Relaxed structures: Pm-3m VRh3(111) on P312 SrGeTeO6(11-20)

2 cells of VRh3(111) on 1 of SrGeTeO6(11-20), with [10-1] along [0001]; the film is strained by +1.2% and −4.9% in the plane and +1.2% along its normal. The learned potential PET-MAD placed the film on the substrate, for up to three pairs of terminations. DFT then relaxed up to 6 Å on each side of the interface, with the rest of the substrate held and the rest of the film rigid, and the same atoms of each slab alone.

The interface (8 Ge, 48 O, 36 Rh, 8 Sr, 8 Te and 12 V atoms), relaxed in r2SCAN+rVV10:
120
Lattice="5.3973 0 0 0 8.7767 0 0 0 46.08" pbc="T T F"
O 3.788 6.067 6.825
O 3.788 2.665 6.912
O 4.374 8.753 7.665
Ge 3.187 1.461 7.929
Sr 5.305 4.234 7.888
O 1.926 0.047 7.965
Te 3.145 7.31 7.976
O 1.681 2.544 8.811
O 1.727 6.219 8.801
O 3.883 1.658 9.629
O 3.917 7.04 9.686
O 3.716 4.399 9.801
Sr 0.233 0.004 10.147
Te 2.647 2.912 10.44
Ge 2.661 5.836 10.46
O 1.507 4.414 10.936
O 1.593 1.637 11.434
O 1.619 7.112 11.37
O 3.696 5.949 12.045
O 3.685 2.79 12.069
O 3.773 0.013 12.382
Ge 2.699 1.463 12.986
Sr 0 4.388 12.986
Te 2.699 7.314 12.986
O 1.624 0.013 13.591
O 1.624 2.712 13.94
O 1.624 6.052 13.962
O 3.773 1.664 14.544
O 3.773 7.1 14.567
O 3.773 4.401 14.915
Sr 0 0 15.52
Te 2.699 2.926 15.52
Ge 2.699 5.851 15.52
O 1.624 4.401 16.125
O 1.624 1.664 16.496
O 1.624 7.1 16.473
O 3.773 2.712 17.101
O 3.773 6.052 17.078
O 3.773 0.013 17.449
Ge 2.699 1.463 18.054
Sr 0 4.388 18.054
Te 2.699 7.314 18.054
O 1.624 0.013 18.659
O 1.624 2.712 19.007
O 1.624 6.052 19.029
O 3.773 1.664 19.612
O 3.773 7.1 19.634
O 3.773 4.401 19.983
Sr 0 0 20.587
Te 2.699 2.926 20.587
Ge 2.699 5.851 20.587
O 1.624 4.401 21.192
O 1.649 7.112 21.541
O 1.678 1.626 21.565
O 3.811 2.726 22.146
O 3.749 5.982 22.192
O 3.884 8.747 22.596
Ge 2.782 1.484 23.112
Te 2.704 7.285 23.144
Sr 5.36 4.332 23.345
O 1.715 0.05 23.679
O 1.594 2.586 24.101
O 1.44 6.222 24.209
O 3.874 1.83 24.587
O 3.671 7.081 24.767
O 3.508 4.512 25.089
Sr 5.309 0.032 25.166
Te 2.617 2.937 25.725
Ge 2.471 5.906 25.796
O 1.142 4.223 26.113
O 1.149 1.213 26.991
O 5.05 7.305 27.046
Rh 2.351 6.2 28.225
Rh 4.963 1.808 28.319
Rh 0.897 4.061 28.252
Rh 0.953 8.37 28.333
Rh 3.672 8.37 28.332
V 2.358 1.696 28.357
Rh 3.605 3.977 28.369
V 4.998 6.14 28.404
Rh 2.328 0.269 30.447
V 4.967 0.299 30.411
V 2.266 4.664 30.363
Rh 0.985 2.48 30.477
Rh 3.683 2.466 30.527
Rh 5.029 4.639 30.538
Rh 3.649 6.828 30.499
Rh 0.954 6.864 30.476
Rh 0.951 0.958 32.658
Rh 3.653 0.962 32.669
Rh 2.299 3.158 32.684
V 5.008 3.155 32.734
Rh 0.957 5.361 32.678
Rh 3.649 5.355 32.681
Rh 4.996 7.55 32.692
V 2.304 7.538 32.781
V 2.307 1.663 34.809
V 5.006 6.051 34.809
Rh 4.995 1.663 34.868
Rh 0.948 3.856 34.877
Rh 3.651 3.86 34.88
Rh 2.297 6.052 34.868
Rh 0.952 8.248 34.88
Rh 3.646 8.244 34.877
Rh 0.955 2.342 37.044
Rh 3.643 2.345 37.046
Rh 0.944 6.733 37.046
Rh 3.654 6.73 37.044
Rh 2.302 0.158 37.063
Rh 5.001 4.547 37.063
V 4.993 0.148 37.197
V 2.295 4.536 37.197
V 5.004 3.047 39.072
V 2.305 7.436 39.072
Rh 0.923 0.836 39.242
Rh 3.672 0.829 39.244
Rh 2.305 3.041 39.233
Rh 0.973 5.218 39.244
Rh 3.622 5.224 39.242
Rh 5.003 7.429 39.233

The strained slab of Pm-3m VRh3(111) alone (36 Rh and 12 V atoms), relaxed in r2SCAN+rVV10:
48
Lattice="5.3973 0 0 0 8.7767 0 0 0 24" pbc="T T F"
Rh 0.952 3.988 6.511
Rh 3.594 4.011 6.519
Rh 0.894 8.399 6.519
Rh 3.651 8.377 6.511
Rh 4.943 1.8 6.557
Rh 2.244 6.188 6.557
V 2.272 1.786 6.709
V 4.971 6.174 6.709
V 4.963 0.303 8.523
V 2.264 4.692 8.523
Rh 2.278 0.296 8.709
Rh 3.62 2.499 8.747
Rh 4.976 4.684 8.709
Rh 0.921 6.887 8.747
Rh 0.912 2.488 8.75
Rh 3.611 6.877 8.75
Rh 0.922 0.979 10.898
Rh 3.624 0.979 10.895
Rh 2.274 3.18 10.922
Rh 0.926 5.367 10.895
Rh 3.621 5.368 10.898
Rh 4.973 7.568 10.922
V 4.972 3.169 10.986
V 2.274 7.557 10.986
V 2.279 1.682 13.036
V 4.977 6.07 13.036
Rh 4.967 1.682 13.096
Rh 0.919 3.875 13.104
Rh 3.622 3.879 13.108
Rh 2.268 6.071 13.096
Rh 0.924 8.267 13.108
Rh 3.617 8.263 13.104
Rh 2.274 0.177 15.29
Rh 0.927 2.361 15.272
Rh 3.614 2.364 15.273
Rh 4.972 4.566 15.29
Rh 3.626 6.749 15.272
Rh 0.915 6.752 15.273
V 4.965 0.167 15.424
V 2.266 4.555 15.424
V 4.975 3.067 17.3
V 2.277 7.455 17.3
Rh 3.643 0.848 17.471
Rh 0.894 0.855 17.47
Rh 2.276 3.06 17.46
Rh 0.944 5.237 17.471
Rh 3.593 5.243 17.47
Rh 4.975 7.448 17.46
